Relaxed point defects in Na3TeF (Pm-3m)

Each is one defect in a periodic cell, named by the atoms that it adds and removes. Nearby atoms may have rearranged, and its site needn't be the most stable one. Unless it was free, the lattice is the bulk crystal's, which may come from another functional.

One interstitial H atom (F10HNa30Te10, charge +1), loosely relaxed in r2SCAN+rVV10:
51
Lattice="9.2809 -4.6405 0 4.6405 9.2809 0 0 4.6405 9.2809" pbc="T T T"
Na 6.871 -2.189 0.001
Te 4.497 0.018 0.006
Te 9.26 -0.035 0.01
Na 2.369 2.441 -0.001
H 12.212 4.644 0.003
F 6.967 -2.314 2.309
F 2.302 2.32 2.308
Na 4.637 2.341 2.325
F 6.963 2.324 2.305
Na 9.279 2.302 2.33
F 11.614 2.32 2.308
Na 6.968 4.63 2.336
F 6.964 6.955 2.303
Na 9.286 6.967 2.338
Na 9.273 -2.265 2.386
Na 6.946 0.021 2.352
Na 2.326 4.642 2.352
Na 11.54 4.638 2.438
Na 4.65 6.897 2.371
Na 7.018 9.277 2.423
Te 4.646 -0.007 4.631
Na 2.32 2.321 4.635
Na 6.953 2.345 4.626
Te 4.66 4.637 4.634
Te 9.264 4.645 4.65
Na 6.969 6.945 4.647
Na 2.32 6.952 4.642
Na 11.602 6.958 4.637
Te 4.65 9.274 4.602
Te 9.257 0.005 4.677
Na 6.894 -0.002 6.834
Na 4.638 2.313 6.934
Na 9.277 2.378 6.911
Na 2.378 4.638 6.862
Na 11.6 4.632 6.931
Na 6.949 4.652 6.938
Na 6.975 9.262 6.929
Na 4.655 11.539 6.889
F 6.963 2.322 6.972
Na 9.292 6.944 6.954
F 2.311 6.956 6.971
Na 4.65 6.976 6.957
F 6.97 6.959 6.972
F 11.625 6.956 6.965
F 6.959 11.592 6.967
Te 0.032 4.644 9.276
Na 11.556 6.809 9.278
Na 6.955 6.951 9.28
Te 4.672 9.308 9.269
Te 9.376 9.268 9.279
Na 7.035 11.492 9.273

One interstitial H atom (F10HNa30Te10, charge -1), loosely relaxed in r2SCAN+rVV10:
51
Lattice="9.2809 -4.6405 0 4.6405 9.2809 0 0 4.6405 9.2809" pbc="T T T"
Te 9.28 -4.629 0.003
Na 6.958 -2.309 0.024
Te 4.624 -0.021 0.014
Te 9.294 0.019 0.014
Na 2.326 2.313 0.016
F 6.992 -2.302 2.305
F 2.326 2.304 2.291
Na 4.626 2.314 2.315
F 11.598 2.311 2.257
F 6.943 2.365 2.272
Na 9.292 2.422 2.305
Na 6.963 4.638 2.283
Na 4.629 6.839 2.31
F 6.974 6.912 2.277
Na 9.305 6.979 2.334
Na 9.303 -2.315 2.377
Na 7.014 0.048 2.362
Na 2.253 4.645 2.368
Na 11.676 4.622 2.365
Na 6.896 9.234 2.367
H 0.118 2.32 4.45
Te 4.631 0 4.629
Na 2.221 2.271 4.608
Te 4.606 4.517 4.643
Te 9.312 4.776 4.637
Na 6.993 6.847 4.647
Na 11.824 7.003 4.601
Te 9.203 0.503 4.689
Na 11.578 2.312 4.655
Na 6.927 2.444 4.653
Te 4.666 8.774 4.69
Na 4.658 11.58 6.685
Na 7.008 0.05 6.92
Na 4.607 2.297 6.944
Na 2.22 4.648 6.914
Na 11.669 4.621 6.925
Na 9.333 6.97 6.908
F 11.662 6.97 6.918
Na 6.913 9.229 6.915
F 6.926 11.585 6.941
F 6.923 2.381 7.025
Na 9.276 2.444 7.003
Na 6.955 4.646 6.99
Na 4.626 6.826 7
F 2.306 6.949 7.038
F 6.997 6.909 7.002
Na 11.672 6.964 9.24
Te 9.297 9.285 9.249
Na 6.976 6.973 9.273
Te 4.641 9.263 9.254
Na 6.913 11.595 9.251

One interstitial H atom (F20HNa60Te20, atomic moments summing to 0.5 μB), relaxed in r2SCAN+rVV10:
101
Lattice="4.6405 9.2809 9.2809 9.2809 -4.6405 9.2809 4.6405 9.2809 -9.2809" pbc="T T T"
Na 6.987 6.922 -4.643
Te 4.636 9.074 -4.641
Na 6.948 11.6 -4.647
Na 6.961 4.64 -2.312
Na 4.641 6.914 -2.303
F 6.97 6.945 -2.31
Na 9.288 6.964 -2.318
Na 6.952 9.263 -2.324
F 6.948 11.603 -2.341
Na 9.277 11.601 -2.327
Na 2.317 2.317 0.003
Na 6.957 2.319 0.004
Te 4.642 4.639 0.004
Te 9.283 4.642 0.005
Na 6.967 6.96 0.003
Na 11.608 6.964 0.003
Te 4.646 9.278 -0.009
Te 9.282 9.281 -0.002
Na 6.954 11.597 -0.011
Te 9.282 13.92 -0.007
Na 2.314 -0.017 2.319
F 2.308 2.322 2.329
Na 4.637 2.319 2.322
F 6.961 2.32 2.319
Na 9.28 2.318 2.318
F 11.594 2.301 2.31
Na 6.961 4.64 2.322
Na 11.601 4.623 2.322
Na 4.644 6.961 2.317
F 6.963 6.959 2.319
Na 9.289 6.959 2.324
F 11.617 6.958 2.332
Na 13.923 6.959 2.323
Na 6.963 9.279 2.318
Na 11.611 9.297 2.32
F 6.958 11.596 2.312
Na 9.276 11.595 2.313
F 11.594 11.615 2.305
Na 11.602 13.921 2.308
Na 9.282 16.196 2.298
F 11.61 16.226 2.305
Te 4.635 0.01 4.638
Te 9.277 -0.003 4.637
Na 6.958 2.319 4.637
Na 11.583 2.273 4.639
Te 4.64 4.645 4.639
Te 9.285 4.636 4.638
Na 6.966 6.961 4.637
Na 11.624 6.957 4.638
H 13.93 6.969 4.621
Te 4.647 9.283 4.639
Te 9.291 9.269 4.638
Te 13.927 9.489 4.642
Na 6.961 11.594 4.635
Na 11.577 11.64 4.639
Te 9.273 13.886 4.637
Te 13.931 13.956 4.638
F 11.62 6.958 6.942
Na 13.925 6.959 6.932
F 6.966 -2.317 6.961
Na 9.282 -2.321 6.963
Na 6.959 0 6.96
Na 11.593 -0.011 6.966
F 6.962 2.32 6.957
Na 9.28 2.318 6.961
F 11.594 2.301 6.968
Na 6.961 4.64 6.956
Na 11.601 4.622 6.955
Na 4.644 6.961 6.961
F 6.963 6.96 6.957
Na 9.29 6.959 6.955
Na 6.963 9.28 6.96
Na 11.61 9.297 6.957
Na 16.245 9.299 6.954
F 6.959 11.597 6.961
Na 9.277 11.596 6.964
F 11.594 11.616 6.972
Na 13.922 11.647 6.979
F 16.252 11.62 6.968
Na 16.251 13.932 6.966
Te 9.279 0.002 9.285
Na 6.957 2.318 9.274
Na 11.603 2.319 9.28
Te 9.282 4.641 9.27
Na 6.968 6.961 9.274
Na 11.61 6.963 9.271
Te 4.644 9.276 9.283
Te 9.282 9.28 9.278
Te 13.919 9.282 9.271
Na 16.243 11.601 9.28
Na 11.604 0.017 11.603
F 11.61 2.338 11.591
Na 9.281 2.365 11.578
Na 11.609 4.65 11.592
Na 9.288 6.966 11.594
F 11.606 6.964 11.593
Na 13.922 6.96 11.597
Na 11.6 9.281 11.599
Na 16.234 9.269 11.592
Na 11.625 2.366 13.92
Na 11.603 6.967 13.916
